Relaxed surfaces of NbHfBC (Cmcm)

Miller indices refer to the conventional cell with roughly a = 3.3 Å, b = 18.6 Å, c = 3.2 Å. A slab's termination, or an adsorbate's site, needn't be the most stable one. Unless it was free, the lattice is the bulk crystal's, which may come from another functional.

A (010) slab (4 B, 4 C, 4 Hf and 4 Nb atoms), relaxed in r2SCAN with the first 8 atoms held:
16
Lattice="3.2172 0 0 0 3.3056 0 0 0 31.0624" pbc="T T F"
C 2.413 0 12.182
Hf 0.804 1.653 12.211
Hf 2.413 0 14.432
C 0.804 1.653 14.461
Nb 0.804 1.653 16.601
B 2.413 0 17.336
B 0.804 0 18.408
Nb 2.413 1.653 19.143
Nb 0.804 0 7.538
B 2.413 1.653 8.297
B 0.804 1.653 9.212
Nb 2.413 0 10.002
Hf 0.804 0 21.287
C 2.413 1.653 21.302
Hf 2.413 1.653 23.518
C 0.804 0 23.611

A (010) slab (4 B, 4 C, 4 Hf and 4 Nb atoms), relaxed in r2SCAN:
16
Lattice="3.2172 0 0 0 3.3056 0 0 0 32.1292" pbc="T T F"
B 0.804 0 7.927
Nb 2.413 1.653 8.224
C 2.413 1.653 10.339
Hf 0.804 0 10.406
C 0.804 0 12.648
Hf 2.413 1.653 12.635
Nb 0.804 0 14.803
B 2.413 1.653 15.514
B 0.804 1.653 16.615
Nb 2.413 0 17.327
C 2.413 0 19.481
Hf 0.804 1.653 19.494
Hf 2.413 0 21.723
C 0.804 1.653 21.791
Nb 0.804 1.653 23.905
B 2.413 0 24.202

A (111) slab (10 B, 10 C, 10 Hf and 10 Nb atoms), relaxed in r2SCAN:
40
Lattice="4.6128 0 0 -1.1845 9.1737 0 0 0 25.1579" pbc="T T F"
B 4.072 0.194 7.658
Nb 1.779 0.847 7.665
C 1.84 2.972 7.797
Hf 4.151 3.003 7.95
C -0.46 5.311 8.051
Hf 1.844 5.2 8.187
Nb -0.516 7.418 8.494
B 1.803 8.166 8.477
B 0.679 9.081 9.842
Nb 4.179 0.602 9.923
C 4.182 2.742 10.14
Hf 1.876 2.739 10.165
Hf -0.428 4.971 10.426
C 1.881 4.983 10.388
Nb 1.875 7.127 10.669
B -0.427 7.841 10.81
B 3.036 8.75 12.094
Nb 1.918 0.321 12.201
C 1.931 2.443 12.448
Hf 4.238 2.479 12.456
C -0.372 4.703 12.71
Hf 1.934 4.667 12.702
Nb -0.359 6.824 12.957
B 1.952 7.57 13.064
B 0.802 8.478 14.348
Nb 4.297 0.019 14.489
Hf 1.988 2.175 14.732
C 4.291 2.162 14.77
Hf -0.316 4.407 14.992
C 1.991 4.404 15.018
Nb 1.994 6.543 15.235
B -0.304 7.239 15.316
B 3.185 8.153 16.681
Nb 0.891 8.901 16.664
Hf 4.328 1.946 16.971
C 2.019 1.835 17.107
Hf 2.021 4.143 17.208
C -0.28 4.174 17.361
Nb -0.22 6.298 17.493
B 2.1 6.952 17.5

A (101) slab (18 B, 18 C, 18 Hf and 18 Nb atoms), relaxed in r2SCAN:
72
Lattice="4.6128 0 0 0 18.2019 0 0 0 24.2222" pbc="T T F"
C 2.902 3.369 7.439
C 0.595 5.732 7.439
B 0.668 0.592 7.64
Nb 2.959 1.244 7.57
Hf 0.593 3.434 7.591
Hf 2.9 5.667 7.591
Nb 0.653 7.857 7.57
B 2.975 8.509 7.64
B 4.058 9.603 8.623
C 1.703 12.479 8.565
C 4.01 14.824 8.565
B 1.751 17.7 8.623
Nb 1.767 10.338 8.721
Hf 4.009 12.56 8.712
Hf 1.702 14.743 8.712
Nb 4.073 16.965 8.721
B 2.87 0.585 9.839
Nb 0.557 1.274 9.84
C 0.556 3.425 9.789
Hf 2.861 3.422 9.817
Hf 0.555 5.679 9.817
C 2.863 5.676 9.789
Nb 2.863 7.827 9.84
B 0.564 8.516 9.839
Nb 3.999 10.358 10.936
C 3.981 12.519 10.932
C 1.674 14.784 10.932
Nb 1.693 16.945 10.936
B 1.685 9.643 10.977
Hf 1.679 12.525 10.969
Hf 3.985 14.777 10.969
B 3.992 17.66 10.977
B 0.498 0.531 12.111
Nb 2.805 1.279 12.111
C 2.805 3.412 12.111
Hf 0.498 3.452 12.111
Hf 2.805 5.649 12.111
C 0.498 5.688 12.111
Nb 0.498 7.822 12.111
B 2.805 8.57 12.111
B 3.925 9.643 13.245
B 1.618 17.66 13.245
Nb 1.611 10.358 13.287
C 1.629 12.519 13.29
Hf 3.931 12.525 13.253
Hf 1.625 14.777 13.253
C 3.935 14.784 13.29
Nb 3.917 16.945 13.287
B 2.74 0.585 14.383
Nb 0.44 1.274 14.382
C 0.441 3.425 14.433
Hf 2.748 3.422 14.406
Hf 0.442 5.679 14.406
C 2.747 5.676 14.433
Nb 2.747 7.827 14.382
B 0.433 8.516 14.383
Nb 3.843 10.338 15.501
Hf 1.601 12.56 15.51
Hf 3.907 14.743 15.51
Nb 1.537 16.965 15.501
B 1.552 9.603 15.599
B 3.858 17.7 15.599
C 3.906 12.479 15.657
C 1.6 14.824 15.657
B 0.328 0.592 16.582
Hf 0.404 3.434 16.632
Hf 2.71 5.667 16.632
B 2.635 8.509 16.582
Nb 2.651 1.244 16.652
Nb 0.344 7.857 16.652
C 2.708 3.369 16.783
C 0.402 5.732 16.783

A (131) slab (10 B, 10 C, 10 Hf and 10 Nb atoms), relaxed in r2SCAN with the first 16 atoms held:
40
Lattice="4.6128 0 0 1.0594 9.7359 0 0 0 25.4515" pbc="T T F"
C 1.933 0.527 10.676
Hf 4.239 0.554 10.687
Hf 1.933 2.63 11.475
C 4.239 2.658 11.486
B 3.055 6.757 11.81
Nb 5.361 7.444 12.071
Nb 4.239 4.658 12.246
B 1.933 5.344 12.507
C 5.361 9.444 12.831
Hf 3.055 9.471 12.842
C 1.995 1.839 13.641
Hf 4.302 1.811 13.631
B 0.811 5.938 13.966
Nb 3.117 6.625 14.227
Nb 1.995 3.839 14.401
B 4.302 4.525 14.662
B 2.842 8.443 7.67
Nb 5.171 9.052 7.836
Nb 4.033 6.456 8.083
B 1.761 7.132 8.296
C 4.195 1.328 8.445
Hf 1.891 1.3 8.604
C 1.897 3.449 9.259
Hf 4.209 3.393 9.373
B 5.31 7.618 9.729
Nb 1.872 5.447 9.962
Nb 3.018 8.263 9.979
B 4.171 6.138 10.37
C 3.098 8.65 15.035
Hf 5.407 8.633 14.964
Hf 2.038 1.004 15.88
C 4.344 1.073 15.925
B 3.185 5.138 16.139
Nb 0.893 5.832 16.292
Nb 4.39 3.158 16.5
B 2.118 3.816 16.69
Hf 3.128 7.834 17.082
C 5.434 7.756 17.193
Hf 4.361 0.073 17.899
C 2.05 0.025 17.956
